Relaxed structures: Mg3Bi on amorphous SiO2

The learned potential PET-MAD made the oxide and the electrode by melting and quenching. DFT then relaxed the atoms toward forces of 0.1 eV/Å.

A periodic stack of oxide and electrode (Bi12Mg34O68Si34), relaxed in r2SCAN:
148
Lattice="10.5 0 0 0 10.5 0 0 0 26.7613" pbc="T T T"
O 2.108 6.982 0.076
O 6.7 7.117 0.371
O 5.214 4.909 0.513
Si 3.219 8.014 0.645
Si 5.053 3.349 0.907
O 6.54 2.761 1.145
O 9.176 3.476 1.166
Si 0.036 4.376 1.206
O 7.111 9.622 1.186
Si 5.67 6.269 1.27
O 1.37 3.521 1.537
O 4.349 7.186 1.463
O 2.594 9.093 1.66
Si 7.941 2.772 1.962
O 2.293 1.178 2.144
O 4.006 3.227 2.145
O 8.354 1.235 2.236
Si 2.472 2.754 2.436
O 10.304 5.49 2.358
Si 7.737 10.266 2.528
O 6.44 5.855 2.638
Si 2.294 10.196 2.79
O 8.888 9.245 2.998
O 7.606 3.553 3.348
O 0.869 9.864 3.446
O 6.651 10.431 3.724
Si 7.158 5.033 3.845
Si 10.114 5.92 3.906
O 2.216 3.103 3.995
Si 10.13 9.018 3.999
O 3.392 10.205 3.973
O 10.497 7.469 4.069
O 8.547 5.73 4.334
O 4.619 7.161 4.673
O 0.7 5.124 4.806
O 6.03 4.919 5.03
O 10.322 1.551 5.059
Si 1.93 4.157 5.194
Si 6.45 10.481 5.336
O 3.332 4.92 5.517
Si 4.714 5.745 5.505
O 9.709 9.534 5.487
Si 3.571 0.013 5.553
O 5.042 0.737 5.678
O 6.284 8.942 5.876
Si 9.378 0.539 5.97
O 7.77 0.708 6.002
Si 4.918 8.075 6.025
O 2.289 0.808 6.135
Si 0.957 1.714 6.268
O 3.686 9.076 6.313
O 1.421 3.241 6.447
O 4.984 6.649 6.931
O 10.297 1.011 7.326
Mg 4.76 6.481 9.079
Mg 9.859 1.424 9.419
Bi 3.769 3.854 9.598
Bi 1.538 6.048 9.585
Bi 5.164 9.256 9.827
Mg 9.797 4.242 10.499
Bi 7.895 6.403 10.529
Bi 7.12 1.691 10.766
Mg 2.645 8.399 11.061
Mg 1.691 2.654 11.179
Mg 6.052 4.269 11.336
Bi 10.496 9.854 11.277
Mg 7.619 9.349 11.543
Mg 0.052 6.951 12.09
Mg 5.414 7.275 12.123
Mg 4.523 0.217 12.251
Mg 2.885 5.511 12.284
Mg 9.456 1.978 12.56
Mg 8.511 5.011 13.225
Mg 1.627 0.563 13.409
Mg 3.589 2.831 13.755
Mg 0.795 3.952 13.816
Mg 6.556 1.726 13.962
Bi 5.619 5.023 14.181
Mg 3.016 8.05 14.155
Bi 6.102 9.048 14.287
Mg 0.26 6.776 15.036
Mg 8.928 10.025 15.208
Mg 9.101 2.869 15.595
Mg 4.19 0.314 15.66
Mg 2.804 5.303 15.787
Bi 1.282 9.854 15.923
Mg 7.846 5.995 16.045
Mg 1.706 2.374 16.297
Mg 5.074 3.106 16.468
Mg 7.136 1.022 17.063
Mg 6.699 8.533 17.127
Mg 10.494 4.881 17.512
Mg 3.122 8.162 17.562
Mg 9.873 7.875 17.721
Mg 5.321 5.93 17.959
Bi 7.548 3.804 18.079
Bi 3.176 4.012 18.592
Bi 4.979 10.293 18.588
O 9.776 6.208 18.928
Mg 5.512 2.437 19.694
Si 0.627 8.618 19.965
Mg 2.817 6.57 20.159
O 0.778 1.853 20.433
Si 10.074 6.01 20.482
O 1.732 9.765 20.583
O 0.184 4.511 20.681
O 0.848 7.042 20.84
O 9.749 8.981 20.897
Si 1.423 0.644 21.341
Si 0.041 3.037 21.273
O 8.992 2.636 21.373
O 8.78 6.151 21.51
O 6.399 2.357 21.715
O 8.14 0.172 22.038
O 2.663 1.409 22.11
Si 7.922 1.736 22.135
O 3.504 6.65 22.2
Si 9.514 9.805 22.241
O 6.339 7.105 22.297
O 0.282 0.296 22.479
Si 7.637 6.145 22.648
O 3.14 4.087 22.662
O 0.736 3.076 22.767
O 6.928 4.706 22.904
Si 2.291 2.72 23.014
Si 4.898 7.196 23.01
Si 6.475 3.207 23.191
Si 3.248 5.494 23.439
O 4.611 8.659 23.604
O 9.316 8.955 23.584
O 7.745 2.296 23.675
O 5.198 2.995 24.115
O 4.657 5.996 24.132
O 8.266 6.632 24.069
O 2.693 2.359 24.54
O 2.08 5.585 24.54
Si 9.229 7.794 24.676
O 4.548 0.488 24.779
Si 4.214 2.039 24.992
O 0.201 7.235 24.996
Si 4.804 9.425 25.021
O 6.318 9.193 25.503
Si 1.182 6.218 25.752
O 8.682 8.388 26.086
O 3.815 8.823 26.139
O 4.375 2.464 26.518
O 0.316 5.092 26.538
Si 7.208 8.588 26.703

A periodic stack of oxide and electrode (Bi12Mg34O68Si34), relaxed in r2SCAN:
148
Lattice="10.5 0 0 0 10.5 0 0 0 27.7141" pbc="T T T"
O 5.083 2.155 0.102
O 8.005 8.98 0.692
Si 9.409 8.171 0.835
Si 6.526 9.513 1.019
O 2.979 0.929 1.062
O 10.358 9.284 1.476
Si 5.636 1.965 1.606
O 6.393 0.533 1.668
O 9.652 6.832 1.75
O 6.045 8.383 2.048
O 6.266 3.388 2.178
O 0.817 0.954 2.265
O 1.786 6.645 2.367
O 3.973 5.007 2.455
Si 2.4 1.304 2.569
O 4.325 2.238 2.659
Si 10.337 10.295 2.715
Si 0.245 6.26 2.83
Si 4.879 3.788 3.026
O 0.198 4.646 3
O 8.879 0.399 3.193
Si 3.151 6.25 3.166
O 1.983 2.741 3.293
O 4.186 7.457 3.432
O 2.972 0.179 3.625
Si 5.708 7.989 3.551
Si 0.64 3.404 3.96
O 0.412 9.525 4.012
O 9.765 2.585 4.251
O 6.678 6.895 4.305
O 10.371 6.856 4.285
O 5.927 9.33 4.443
Si 8.796 1.313 4.561
O 5.085 4.062 4.579
O 2.644 5.855 4.629
O 7.248 1.718 4.964
Si 3.24 0.16 5.229
O 4.373 1.353 5.389
O 1.202 3.829 5.434
Si 0.326 9.942 5.576
O 9.542 0.449 5.745
O 1.746 0.198 5.916
Si 2.076 5.098 5.92
Si 7.028 6.739 5.912
Si 10.234 7.003 5.887
Si 5.909 1.59 5.953
Si 5.603 9.342 6.05
O 3.965 9.384 5.99
Si 5.054 4.328 6.19
O 8.638 6.636 6.202
O 0.034 8.54 6.35
O 6.145 5.497 6.477
O 0.924 6.084 6.592
O 6.193 0.189 6.748
O 3.5 4.653 6.664
O 6.378 8.056 6.672
O 5.71 2.96 6.809
Bi 1.497 10.4 9.494
Mg 6.423 8.648 9.66
Mg 3.441 8.171 9.759
Mg 4.531 0.405 10.229
Mg 2.546 2.615 10.417
Mg 10.038 1.928 10.459
Bi 3.186 5.478 10.651
Mg 0.299 4.931 10.75
Bi 8.35 6.787 10.869
Bi 7.434 0.737 11.042
Mg 9.84 9.293 11.146
Mg 5.326 3.124 11.317
Mg 8.178 3.883 12.119
Mg 5.828 6.059 12.064
Mg 1.971 0.178 12.36
Mg 7.464 8.685 12.943
Bi 4.31 8.816 12.866
Mg 0.643 2.84 13.019
Mg 9 0.958 13.496
Bi 3.524 2.374 13.627
Mg 3.329 5.559 13.597
Bi 0.261 5.672 13.649
Mg 5.877 0.573 14.092
Bi 0.391 9.17 14.202
Mg 6.07 4.107 14.401
Mg 8.285 6.446 15.023
Mg 5.529 7.409 15.041
Mg 9.215 3.687 15.097
Mg 3.192 10.114 15.424
Mg 1.798 3.905 15.625
Mg 8.264 9.366 15.738
Mg 1.486 7.009 16.023
Mg 0.136 1.097 16.086
Mg 7.629 1.687 16.258
Mg 4.296 5.305 16.622
Mg 4.684 2.37 16.687
Mg 7.051 4.468 17.213
Bi 3.823 8.021 17.548
Mg 5.766 10.214 17.524
Bi 9.581 6.1 17.84
Mg 6.938 7.431 17.767
Bi 2.089 2.384 18.058
Mg 9.612 3.029 18.193
Mg 8.684 10.447 18.446
Mg 1.815 5.301 18.506
Bi 6.767 2.123 19.062
O 9.315 9.512 20.184
O 1.714 8.642 20.747
O 7.252 7.959 20.996
Si 0.288 9.336 21.06
O 0.64 0.391 21.272
O 4.514 8.457 21.337
O 2.941 6.42 21.4
Si 8.434 8.948 21.523
Si 2.943 8.03 21.63
O 5.511 6.02 21.676
Si 5.857 7.613 21.797
O 1.262 2.752 22.178
O 9.903 8.5 22.18
Si 4.059 5.628 22.304
O 3.538 4.109 22.353
Si 0.782 1.273 22.595
O 7.744 9.867 22.687
Si 2.122 3.78 23.086
O 2.649 8.308 23.215
O 1.26 5.125 23.432
O 6.176 7.964 23.352
O 9.958 1.191 23.588
O 1.714 0.509 23.73
O 4.084 6.245 23.817
Si 7.046 9.168 24.008
O 2.437 3.073 24.497
Si 3.26 7.481 24.493
Si 0.428 0.535 24.775
O 10.153 6.795 24.753
Si 0.913 5.777 24.897
O 6.042 10.106 24.871
O 8.18 8.545 24.98
O 0.048 9.562 25.295
O 2.117 6.758 25.384
Si 9.677 8.181 25.479
O 4.09 8.454 25.471
O 0.629 1.691 25.907
Si 1.571 3.039 25.866
O 0.775 4.478 25.912
Si 4.889 9.765 25.988
O 3.835 0.483 26.253
O 2.661 2.833 27.031
O 9.78 7.788 27.037
Si 3.603 1.579 27.44
O 5.628 9.462 27.395
